Relaxed surfaces of Ti3CuO (Cmcm)

Miller indices refer to the conventional cell with roughly a = 3.1 Å, b = 10.4 Å, c = 8.2 Å. A slab's termination, or an adsorbate's site, needn't be the most stable one. Unless it was free, the lattice is the bulk crystal's, which may come from another functional.

A (130) slab (8 Cu, 8 O and 24 Ti atoms), relaxed in RPBE:
40
Lattice="7.0261 0 0 0 8.3042 0 0 0 22.7905" pbc="T T F"
Cu 1.926 6.228 7.509
O 4.985 0.046 7.771
O 4.985 4.106 7.771
Ti 6.999 4.485 7.803
Ti 4.557 6.228 7.774
Ti 6.999 7.971 7.803
Ti 2.985 0.439 8.261
Cu 0.95 2.076 8.307
Ti 2.985 3.713 8.261
Ti 5.312 2.076 8.388
Cu 6.978 6.228 9.599
Ti 2.608 6.228 9.929
Ti 4.976 4.533 9.978
Ti 4.976 7.923 9.978
O 2.911 0.021 10.292
O 2.911 4.131 10.292
Ti 0.848 0.42 10.419
Ti 0.848 3.732 10.419
Ti 3.321 2.076 10.615
Cu 5.905 2.076 10.864
Cu 4.851 6.228 11.927
Ti 0.409 6.228 12.175
Ti 2.882 4.572 12.371
Ti 2.882 7.885 12.371
O 0.819 4.173 12.498
O 0.819 8.283 12.498
Ti 5.78 0.381 12.812
Ti 5.78 3.771 12.812
Ti 1.122 2.076 12.862
Cu 3.778 2.076 13.192
Ti 5.444 6.228 14.403
Ti 0.745 4.591 14.529
Cu 2.78 6.228 14.483
Ti 0.745 7.866 14.529
Ti 3.757 0.333 14.987
Ti 6.199 2.076 15.016
Ti 3.757 3.819 14.987
O 5.771 4.198 15.02
O 5.771 8.258 15.02
Cu 1.804 2.076 15.281

A (130) slab with O added as an adsorbate (8 Cu, 9 O and 24 Ti atoms), relaxed in RPBE with the first 21 atoms held:
41
Lattice="7.0261 0 0 0 8.3042 0 0 0 22.7905" pbc="T T F"
Cu 1.926 6.228 6.259
O 4.985 0.046 6.521
O 4.985 4.106 6.521
Ti 4.557 6.228 6.524
Ti 6.999 4.485 6.553
Ti 6.999 7.971 6.553
Ti 2.985 0.439 7.011
Ti 2.985 3.713 7.011
Cu 0.95 2.076 7.057
Ti 5.312 2.076 7.138
Cu 6.978 6.228 8.349
Ti 4.976 4.533 8.728
Ti 2.608 6.228 8.679
Ti 4.976 7.923 8.728
O 2.911 0.021 9.042
O 2.911 4.131 9.042
Ti 0.848 0.42 9.169
Ti 0.848 3.732 9.169
Ti 3.321 2.076 9.365
Cu 5.905 2.076 9.614
Cu 4.851 6.228 10.677
Ti 0.422 6.228 10.93
Ti 2.884 4.57 11.128
Ti 2.884 7.886 11.128
O 0.824 4.168 11.266
O 0.824 8.289 11.266
Ti 5.793 0.384 11.57
Ti 1.161 2.076 11.609
Ti 5.793 3.768 11.57
Cu 3.803 2.076 11.86
Ti 5.409 6.228 13.132
Ti 0.746 4.571 13.3
Cu 2.76 6.228 13.262
Ti 0.746 7.885 13.3
Ti 3.796 0.377 13.808
Ti 6.046 2.076 13.846
Ti 3.796 3.776 13.808
O 5.783 4.265 13.758
O 5.783 8.191 13.758
Cu 1.608 2.076 14.097
O 4.216 2.076 14.737

A (130) slab with O added as an adsorbate (8 Cu, 9 O and 24 Ti atoms), relaxed in RPBE with the first 21 atoms held:
41
Lattice="7.0261 0 0 0 8.3042 0 0 0 22.7905" pbc="T T F"
Cu 1.926 6.228 6.259
O 4.985 0.046 6.521
O 4.985 4.106 6.521
Ti 4.557 6.228 6.524
Ti 6.999 4.485 6.553
Ti 6.999 7.971 6.553
Ti 2.985 0.439 7.011
Ti 2.985 3.713 7.011
Cu 0.95 2.076 7.057
Ti 5.312 2.076 7.138
Cu 6.978 6.228 8.349
Ti 4.976 4.533 8.728
Ti 2.608 6.228 8.679
Ti 4.976 7.923 8.728
O 2.911 0.021 9.042
O 2.911 4.131 9.042
Ti 0.848 0.42 9.169
Ti 0.848 3.732 9.169
Ti 3.321 2.076 9.365
Cu 5.905 2.076 9.614
Cu 4.851 6.228 10.677
Ti 0.421 6.228 10.901
Ti 2.872 4.547 11.098
Ti 2.872 7.909 11.098
O 0.83 4.176 11.28
O 0.83 8.281 11.28
Ti 5.807 0.363 11.555
Ti 1.131 2.076 11.648
Ti 5.807 3.789 11.554
Cu 3.813 2.076 11.889
Cu 2.954 6.228 13.106
Ti 0.807 4.678 13.347
Ti 5.534 6.228 13.27
Ti 0.807 7.778 13.347
O 5.719 0.076 13.729
Ti 3.741 0.371 13.708
Ti 3.741 3.782 13.709
O 5.719 4.075 13.729
Ti 6.228 2.076 13.764
Cu 1.788 2.076 14.071
O 0.17 6.228 14.364
